Relaxed point defects in MoPt3Si4 (Pnma)

Each is one defect in a periodic cell, named by the atoms that it adds and removes. Nearby atoms may have rearranged, and its site needn't be the most stable one. Unless it was free, the lattice is the bulk crystal's, which may come from another functional.

Sc in place of one Mo atom (Mo15Pt48ScSi64), relaxed in r2SCAN:
128
Lattice="5.5312 -6.9983 0 0 13.9967 0 0 0 24.4418" pbc="T T T"
Si 3.755 -2.624 0.469
Si 3.74 0.875 0.467
Si 3.755 4.373 0.469
Si 3.761 7.873 0.457
Pt 0.014 2.652 1.111
Pt 0.014 13.094 1.111
Pt 0.006 6.134 1.175
Pt 0.006 9.612 1.175
Pt 2.774 -0.874 1.805
Pt 2.774 2.624 1.805
Pt 2.769 6.127 1.792
Pt 2.769 9.619 1.792
Si 0.823 0.875 2.646
Si 0.873 4.384 2.677
Si 0.853 7.873 2.687
Si 0.873 11.362 2.677
Si 4.562 -4.35 3.495
Si 4.562 6.1 3.495
Si 4.502 -0.875 3.567
Si 4.502 2.624 3.567
Pt 2.778 -2.657 4.135
Pt 2.72 0.875 4.129
Pt 2.778 4.407 4.135
Pt 2.764 7.873 4.127
Mo 5.523 0.875 5.128
Mo 0.024 4.385 5.142
Mo 0.024 11.361 5.142
Sc 5.503 -6.124 5.156
Si 1.878 -0.933 5.527
Si 1.878 2.683 5.527
Si 1.851 6.152 5.521
Si 1.851 9.594 5.521
Si 4.606 -0.87 6.702
Si 4.606 2.619 6.702
Si 4.627 -4.305 6.788
Si 4.627 6.054 6.788
Mo 2.797 -2.63 7.112
Mo 2.803 0.875 7.085
Mo 2.797 4.38 7.112
Mo 2.817 7.873 7.097
Pt 0.035 0.875 8.103
Pt 0.026 4.426 8.121
Pt 0.019 7.873 8.09
Pt 0.026 11.32 8.121
Si 1.761 -0.869 8.653
Si 1.761 2.618 8.653
Si 1.789 6.146 8.679
Si 1.789 9.6 8.679
Si 3.643 0.875 9.537
Si 3.647 -2.616 9.554
Si 3.647 4.366 9.554
Si 3.668 7.873 9.552
Pt 0.032 2.631 10.426
Pt 0.031 6.148 10.435
Pt 0.031 9.598 10.435
Pt 0.032 13.116 10.426
Pt 2.795 -0.873 11.048
Pt 2.795 2.622 11.048
Pt 2.799 6.12 11.056
Pt 2.799 9.626 11.056
Si 0.996 0.875 11.753
Si 0.999 4.382 11.753
Si 1.007 7.873 11.774
Si 0.999 11.364 11.753
Si 4.553 -4.37 12.704
Si 4.544 -0.87 12.705
Si 4.544 2.619 12.705
Si 4.553 6.12 12.704
Pt 2.751 -2.624 13.413
Pt 2.748 0.875 13.411
Pt 2.751 4.374 13.413
Pt 2.756 7.873 13.417
Pt 5.517 -6.124 14.04
Pt 5.517 -2.62 14.04
Pt 5.517 4.37 14.04
Pt 5.516 0.875 14.05
Si 1.886 -0.875 14.906
Si 1.886 2.625 14.906
Si 1.887 6.123 14.909
Si 1.887 9.623 14.909
Si 3.763 -2.624 15.785
Si 3.761 0.875 15.788
Si 3.763 4.374 15.785
Si 3.765 7.873 15.788
Pt 5.52 -4.373 16.363
Pt 5.519 -0.876 16.365
Pt 5.519 2.625 16.365
Pt 5.52 6.122 16.363
Mo 2.744 -0.875 17.358
Mo 2.744 2.625 17.358
Mo 2.745 6.123 17.359
Mo 2.745 9.623 17.359
Si 0.932 0.875 17.733
Si 0.933 4.374 17.735
Si 0.934 7.873 17.734
Si 0.933 11.372 17.735
Si 3.696 -2.625 18.925
Si 3.693 0.875 18.923
Si 3.696 4.374 18.925
Si 3.695 7.873 18.926
Mo 5.506 -4.374 19.296
Mo 5.505 -0.873 19.294
Mo 5.505 2.623 19.294
Mo 5.506 6.123 19.296
Pt 2.747 -0.877 20.293
Pt 2.747 2.627 20.293
Pt 2.748 6.123 20.293
Pt 2.748 9.624 20.293
Si 0.989 0.875 20.869
Si 0.988 4.377 20.872
Si 0.989 7.873 20.869
Si 0.988 11.37 20.872
Si 4.646 -4.37 21.75
Si 4.645 -0.866 21.741
Si 4.645 2.616 21.741
Si 4.646 6.119 21.75
Pt 2.737 -2.631 22.627
Pt 2.741 0.875 22.616
Pt 2.737 4.381 22.627
Pt 2.732 7.873 22.615
Pt 5.502 -6.124 23.233
Pt 5.499 -2.599 23.224
Pt 5.497 0.875 23.244
Pt 5.499 4.349 23.224
Si 1.778 -0.876 23.952
Si 1.778 2.626 23.952
Si 1.762 6.13 23.961
Si 1.762 9.616 23.961

Sc in place of one Pt atom (Mo16Pt47ScSi64), relaxed in r2SCAN:
128
Lattice="5.5312 -6.9983 0 0 13.9967 0 0 0 24.4418" pbc="T T T"
Si 3.759 -2.615 0.495
Si 3.679 0.875 0.508
Si 3.76 4.367 0.495
Si 3.758 7.874 0.452
Pt 0.002 2.608 1.218
Pt 0.021 6.13 1.191
Pt 0.021 9.619 1.191
Pt 0.002 13.142 1.218
Pt 2.781 6.143 1.81
Pt 2.781 9.605 1.811
Pt 2.776 -0.924 1.927
Pt 2.776 2.675 1.927
Si 0.89 0.876 2.724
Si 0.894 4.38 2.694
Si 0.877 7.875 2.689
Si 0.894 11.369 2.694
Si 4.527 -4.384 3.583
Si 4.545 -0.877 3.582
Si 4.545 2.628 3.582
Si 4.527 6.136 3.583
Pt 2.78 -2.654 4.187
Pt 2.781 0.876 4.182
Pt 2.78 4.405 4.187
Pt 2.772 7.874 4.16
Mo 0.02 4.372 5.147
Mo 0.02 11.377 5.147
Mo 0.021 0.876 5.161
Mo 0.021 7.874 5.152
Si 1.838 -0.878 5.533
Si 1.838 2.63 5.533
Si 1.824 6.133 5.546
Si 1.824 9.615 5.546
Si 4.603 -4.374 6.719
Si 4.598 -0.875 6.715
Si 4.598 2.627 6.715
Si 4.603 6.126 6.719
Mo 2.791 -2.628 7.098
Mo 2.789 0.876 7.099
Mo 2.791 4.38 7.098
Mo 2.791 7.874 7.098
Pt 0.018 0.876 8.09
Pt 0.016 4.376 8.084
Pt 0.014 7.874 8.084
Pt 0.016 11.372 8.084
Si 1.775 -0.876 8.668
Si 1.775 2.628 8.668
Si 1.773 6.126 8.669
Si 1.773 9.622 8.669
Si 3.653 -2.626 9.547
Si 3.651 0.876 9.546
Si 3.653 4.378 9.547
Si 3.653 7.874 9.546
Pt 0.023 2.63 10.407
Pt 0.022 6.125 10.407
Pt 0.022 9.624 10.407
Pt 0.023 13.118 10.407
Pt 2.788 -0.876 11.041
Pt 2.788 2.628 11.041
Pt 2.787 6.129 11.041
Pt 2.787 9.62 11.041
Si 0.99 0.876 11.74
Si 0.993 4.377 11.744
Si 0.991 7.874 11.744
Si 0.993 11.371 11.744
Si 4.544 -4.373 12.69
Si 4.542 -0.874 12.691
Si 4.541 2.626 12.691
Si 4.544 6.124 12.69
Pt 2.746 -2.63 13.397
Pt 2.744 0.876 13.39
Pt 2.745 4.382 13.396
Pt 2.744 7.874 13.402
Pt 5.51 -6.123 14.022
Pt 5.511 -2.622 14.025
Pt 5.509 0.876 14.023
Pt 5.511 4.374 14.025
Si 1.882 -0.876 14.885
Si 1.882 2.628 14.884
Si 1.885 6.127 14.897
Si 1.885 9.621 14.897
Si 3.762 -2.622 15.771
Si 3.757 0.876 15.761
Si 3.762 4.373 15.771
Si 3.763 7.874 15.774
Pt 5.515 -4.371 16.342
Pt 5.518 -0.868 16.347
Pt 5.518 2.62 16.347
Pt 5.515 6.123 16.342
Mo 2.737 -0.873 17.33
Mo 2.737 2.624 17.33
Mo 2.745 6.124 17.347
Mo 2.745 9.624 17.347
Si 0.926 0.876 17.714
Si 0.937 4.379 17.711
Si 0.931 7.874 17.727
Si 0.937 11.369 17.711
Si 3.682 -2.616 18.912
Si 3.727 0.876 18.886
Si 3.682 4.367 18.911
Si 3.671 7.874 18.931
Mo 5.484 -4.356 19.261
Mo 5.521 -0.893 19.29
Mo 5.521 2.644 19.291
Mo 5.484 6.107 19.261
Pt 2.748 -0.832 20.254
Pt 2.748 2.583 20.254
Pt 2.749 6.109 20.304
Pt 2.749 9.639 20.304
Si 0.867 0.876 20.793
Si 1.022 4.334 20.876
Si 1.011 7.874 20.87
Si 1.022 11.415 20.876
Si 4.738 -0.984 21.715
Si 4.737 2.736 21.715
Si 4.638 -4.356 21.752
Si 4.638 6.108 21.752
Sc 2.883 0.876 22.455
Pt 2.765 -2.484 22.639
Pt 2.766 4.236 22.638
Pt 2.751 7.874 22.654
Pt 0.019 0.876 23.181
Pt 5.487 0.876 23.189
Pt 5.528 -2.67 23.288
Pt 5.528 4.423 23.288
Si 1.773 6.07 23.945
Si 1.773 9.678 23.945
Si 1.796 -0.806 24.088
Si 1.796 2.558 24.087

Sc in place of one Si atom (Mo16Pt48ScSi63), relaxed in r2SCAN:
128
Lattice="5.5312 -6.9983 0 0 13.9967 0 0 0 24.4418" pbc="T T T"
Si 3.751 -2.625 0.472
Si 3.748 0.875 0.474
Si 3.751 4.375 0.472
Si 3.75 7.873 0.474
Pt 0.015 2.618 1.18
Pt 0.015 6.124 1.174
Pt 0.015 9.622 1.174
Pt 0.015 13.128 1.18
Pt 2.779 -0.878 1.809
Pt 2.779 2.628 1.809
Pt 2.78 6.122 1.81
Pt 2.78 9.624 1.81
Si 0.871 0.875 2.685
Si 0.874 4.373 2.673
Si 0.881 7.873 2.671
Si 0.874 11.373 2.673
Si 4.527 -0.874 3.546
Si 4.527 2.624 3.546
Si 4.525 -4.374 3.561
Si 4.525 6.124 3.561
Pt 2.766 -2.624 4.135
Pt 2.765 0.875 4.138
Pt 2.766 4.374 4.135
Pt 2.775 7.873 4.138
Mo 0.015 0.875 5.146
Mo 0.008 4.381 5.118
Mo 0.014 7.873 5.11
Mo 0.008 11.365 5.118
Si 1.818 -0.874 5.507
Si 1.818 2.624 5.507
Si 1.823 6.128 5.508
Si 1.823 9.618 5.508
Si 4.612 -4.374 6.719
Si 4.554 -0.846 6.659
Si 4.554 2.595 6.659
Si 4.612 6.124 6.719
Mo 2.776 -2.632 7.067
Mo 2.743 0.875 7.089
Mo 2.776 4.382 7.067
Mo 2.789 7.873 7.079
Pt 0.012 4.443 7.997
Pt 0.012 11.303 7.997
Pt 0 0.875 8.149
Pt 5.513 0.875 8.063
Si 1.767 6.144 8.65
Si 1.767 9.602 8.65
Si 1.746 -0.9 8.681
Si 1.746 2.649 8.681
Si 3.617 -2.627 9.474
Si 3.617 4.377 9.474
Si 3.626 7.873 9.54
Si 3.633 0.875 9.58
Pt 5.491 -4.047 10.351
Pt 5.491 5.797 10.351
Pt 0.049 6.122 10.416
Pt 0.049 9.625 10.416
Pt 2.827 -0.963 11.043
Pt 2.827 2.713 11.043
Pt 2.798 6.143 11.052
Pt 2.798 9.603 11.052
Sc 0.894 0.875 11.456
Si 1.025 7.873 11.748
Si 1.036 4.422 11.815
Si 1.036 11.324 11.815
Si 4.578 -4.32 12.715
Si 4.552 -0.84 12.705
Si 4.552 2.59 12.705
Si 4.578 6.07 12.715
Pt 2.784 -2.642 13.438
Pt 2.775 0.875 13.414
Pt 2.784 4.391 13.438
Pt 2.775 7.873 13.442
Pt 0.002 0.875 14.014
Pt 0.011 4.434 14.076
Pt 0.029 7.873 14.057
Pt 0.011 11.312 14.076
Si 1.885 -0.858 14.896
Si 1.885 2.608 14.896
Si 1.905 6.133 14.935
Si 1.905 9.614 14.935
Si 3.772 -2.614 15.803
Si 3.776 0.875 15.789
Si 3.772 4.364 15.803
Si 3.796 7.873 15.792
Pt 5.529 -4.362 16.368
Pt 5.53 -0.862 16.398
Pt 5.53 2.612 16.398
Pt 5.529 6.112 16.368
Mo 2.751 -0.871 17.368
Mo 2.751 2.621 17.368
Mo 2.762 6.123 17.375
Mo 2.762 9.623 17.375
Si 0.928 0.875 17.729
Si 0.945 4.377 17.752
Si 0.953 7.873 17.767
Si 0.945 11.369 17.752
Si 3.699 -2.622 18.936
Si 3.698 0.875 18.932
Si 3.699 4.371 18.936
Si 3.701 7.873 18.943
Mo 5.508 -4.373 19.307
Mo 5.509 -0.874 19.317
Mo 5.509 2.623 19.317
Mo 5.508 6.123 19.307
Pt 2.751 -0.874 20.304
Pt 2.751 2.623 20.304
Pt 2.753 6.122 20.309
Pt 2.753 9.624 20.309
Si 0.993 0.875 20.881
Si 0.993 4.372 20.885
Si 0.993 7.873 20.889
Si 0.993 11.374 20.885
Si 4.648 -4.374 21.762
Si 4.644 -0.876 21.766
Si 4.644 2.625 21.766
Si 4.648 6.124 21.762
Pt 2.739 -2.622 22.63
Pt 2.739 0.875 22.63
Pt 2.739 4.372 22.63
Pt 2.738 7.873 22.632
Pt 5.504 -6.124 23.258
Pt 5.504 -2.627 23.261
Pt 5.503 0.875 23.261
Pt 5.504 4.377 23.261
Si 1.769 -0.874 23.967
Si 1.769 2.623 23.967
Si 1.771 6.123 23.966
Si 1.771 9.624 23.966
